Relaxed surfaces of ReMo6 (C2/m)

Miller indices refer to the conventional cell with roughly a = 4.5 Å, b = 3.1 Å, c = 31.1 Å, beta = 90.7°. A slab's termination, or an adsorbate's site, needn't be the most stable one. Unless it was free, the lattice is the bulk crystal's, which may come from another functional.

A (001) slab (12 Mo and 2 Re atoms), relaxed in r2SCAN:
14
Lattice="2.7302 0 0 0.9271 2.568 0 0 0 43.4705" pbc="T T F"
Re 0.682 0.479 7.371
Mo 2.511 1.763 9.452
Mo 0.683 0.479 11.709
Mo 2.512 1.764 13.939
Mo 0.684 0.48 16.164
Mo 2.513 1.764 18.395
Mo 0.684 0.48 20.62
Mo 2.512 1.764 22.85
Mo 0.684 0.48 25.076
Mo 2.512 1.764 27.307
Mo 0.684 0.48 29.531
Mo 2.513 1.765 31.761
Mo 0.685 0.481 34.019
Re 2.514 1.765 36.1

A (001) slab with H2O added as an adsorbate (2 H, 72 Mo, 1 O and 12 Re atoms), relaxed in r2SCAN with the first 42 atoms held:
87
Lattice="-3.6063 5.136 0 -6.3875 -2.568 0 0 0 43.4705" pbc="T T F"
Re -5.705 -2.089 6.121
Re -7.509 0.479 6.121
Re -4.778 0.479 6.121
Re -2.048 0.479 6.121
Re -6.582 3.047 6.121
Re -3.851 3.047 6.121
Mo -6.606 -0.805 8.202
Mo -3.876 -0.805 8.202
Mo -8.41 1.763 8.202
Mo -5.679 1.763 8.202
Mo -2.949 1.763 8.202
Mo -4.752 4.331 8.202
Mo -5.705 -2.089 10.459
Mo -7.508 0.479 10.459
Mo -4.778 0.479 10.459
Mo -2.047 0.479 10.459
Mo -6.581 3.047 10.459
Mo -3.851 3.047 10.459
Mo -6.606 -0.804 12.689
Mo -3.875 -0.804 12.689
Mo -8.409 1.764 12.689
Mo -5.679 1.764 12.689
Mo -2.948 1.764 12.689
Mo -4.751 4.332 12.689
Mo -5.703 -2.088 14.914
Mo -7.507 0.48 14.914
Mo -4.776 0.48 14.914
Mo -2.046 0.48 14.914
Mo -6.58 3.048 14.914
Mo -3.849 3.048 14.914
Mo -6.605 -0.804 17.145
Mo -3.875 -0.804 17.145
Mo -8.408 1.764 17.145
Mo -5.678 1.764 17.145
Mo -2.948 1.764 17.145
Mo -4.751 4.332 17.145
Mo -5.703 -2.088 19.37
Mo -7.507 0.48 19.37
Mo -4.776 0.48 19.37
Mo -2.046 0.48 19.37
Mo -6.579 3.048 19.37
Mo -3.849 3.048 19.37
Mo -6.605 -0.804 21.607
Mo -3.875 -0.804 21.607
Mo -8.408 1.764 21.607
Mo -5.678 1.764 21.607
Mo -2.948 1.764 21.606
Mo -4.751 4.332 21.607
Mo -5.703 -2.088 23.831
Mo -7.507 0.48 23.83
Mo -4.776 0.48 23.831
Mo -2.046 0.48 23.831
Mo -6.58 3.048 23.831
Mo -3.849 3.048 23.83
Mo -6.605 -0.805 26.059
Mo -3.875 -0.804 26.06
Mo -8.408 1.764 26.059
Mo -5.678 1.764 26.059
Mo -2.947 1.764 26.06
Mo -4.751 4.332 26.059
Mo -5.704 -2.089 28.286
Mo -7.506 0.479 28.285
Mo -4.776 0.48 28.287
Mo -2.046 0.48 28.287
Mo -6.579 3.048 28.286
Mo -3.851 3.048 28.285
Mo -6.606 -0.805 30.517
Mo -3.877 -0.805 30.51
Mo -8.407 1.764 30.514
Mo -5.678 1.763 30.513
Mo -2.946 1.762 30.515
Mo -4.751 4.332 30.518
Mo -5.688 -2.076 32.775
Mo -7.506 0.477 32.768
Mo -4.774 0.482 32.775
Mo -2.064 0.465 32.769
Mo -6.583 3.046 32.782
Mo -3.847 3.049 32.755
Re -6.626 -0.805 34.846
Re -2.952 1.782 34.834
Re -4.714 4.319 34.829
Re -3.902 -0.817 34.93
Re -8.4 1.745 34.852
Re -5.672 1.767 34.87
O -3.763 -0.811 37.237
H -3.218 -0.028 37.405
H -6.783 3.565 37.376

A (001) slab with NH3 added as an adsorbate (3 H, 72 Mo, 1 N and 12 Re atoms), relaxed in r2SCAN with the first 42 atoms held:
88
Lattice="-3.6063 5.136 0 -6.3875 -2.568 0 0 0 43.4705" pbc="T T F"
Re -5.705 -2.089 6.121
Re -7.509 0.479 6.121
Re -4.778 0.479 6.121
Re -2.048 0.479 6.121
Re -6.582 3.047 6.121
Re -3.851 3.047 6.121
Mo -6.606 -0.805 8.202
Mo -3.876 -0.805 8.202
Mo -8.41 1.763 8.202
Mo -5.679 1.763 8.202
Mo -2.949 1.763 8.202
Mo -4.752 4.331 8.202
Mo -5.705 -2.089 10.459
Mo -7.508 0.479 10.459
Mo -4.778 0.479 10.459
Mo -2.047 0.479 10.459
Mo -6.581 3.047 10.459
Mo -3.851 3.047 10.459
Mo -6.606 -0.804 12.689
Mo -3.875 -0.804 12.689
Mo -8.409 1.764 12.689
Mo -5.679 1.764 12.689
Mo -2.948 1.764 12.689
Mo -4.751 4.332 12.689
Mo -5.703 -2.088 14.914
Mo -7.507 0.48 14.914
Mo -4.776 0.48 14.914
Mo -2.046 0.48 14.914
Mo -6.58 3.048 14.914
Mo -3.849 3.048 14.914
Mo -6.605 -0.804 17.145
Mo -3.875 -0.804 17.145
Mo -8.408 1.764 17.145
Mo -5.678 1.764 17.145
Mo -2.948 1.764 17.145
Mo -4.751 4.332 17.145
Mo -5.703 -2.088 19.37
Mo -7.507 0.48 19.37
Mo -4.776 0.48 19.37
Mo -2.046 0.48 19.37
Mo -6.579 3.048 19.37
Mo -3.849 3.048 19.37
Mo -6.605 -0.804 21.607
Mo -3.875 -0.804 21.607
Mo -8.408 1.764 21.607
Mo -5.679 1.764 21.606
Mo -2.948 1.764 21.607
Mo -4.751 4.332 21.606
Mo -5.705 -2.088 23.831
Mo -7.507 0.48 23.831
Mo -4.777 0.48 23.831
Mo -2.047 0.48 23.831
Mo -6.58 3.048 23.83
Mo -3.85 3.048 23.83
Mo -6.606 -0.804 26.061
Mo -3.876 -0.804 26.059
Mo -8.409 1.764 26.059
Mo -5.678 1.764 26.06
Mo -2.949 1.764 26.059
Mo -4.753 4.332 26.06
Mo -5.705 -2.087 28.287
Mo -7.508 0.48 28.287
Mo -4.777 0.48 28.286
Mo -2.048 0.48 28.286
Mo -6.583 3.048 28.285
Mo -3.849 3.048 28.286
Mo -6.607 -0.804 30.509
Mo -3.876 -0.802 30.518
Mo -8.41 1.764 30.516
Mo -5.679 1.763 30.515
Mo -2.95 1.763 30.518
Mo -4.753 4.333 30.515
Mo -5.706 -2.093 32.773
Mo -7.509 0.485 32.774
Mo -4.8 0.463 32.774
Mo -2.025 0.498 32.775
Mo -3.854 3.045 32.764
Mo -6.579 3.051 32.76
Re -3.847 -0.813 34.838
Re -5.688 1.785 34.843
Re -2.982 1.768 34.843
Re -4.748 4.314 34.846
Re -8.413 1.762 34.87
Re -6.602 -0.802 34.959
N -6.574 -0.786 37.201
H -6.492 -1.737 37.545
H -5.784 -0.243 37.531
H -7.432 -0.373 37.55
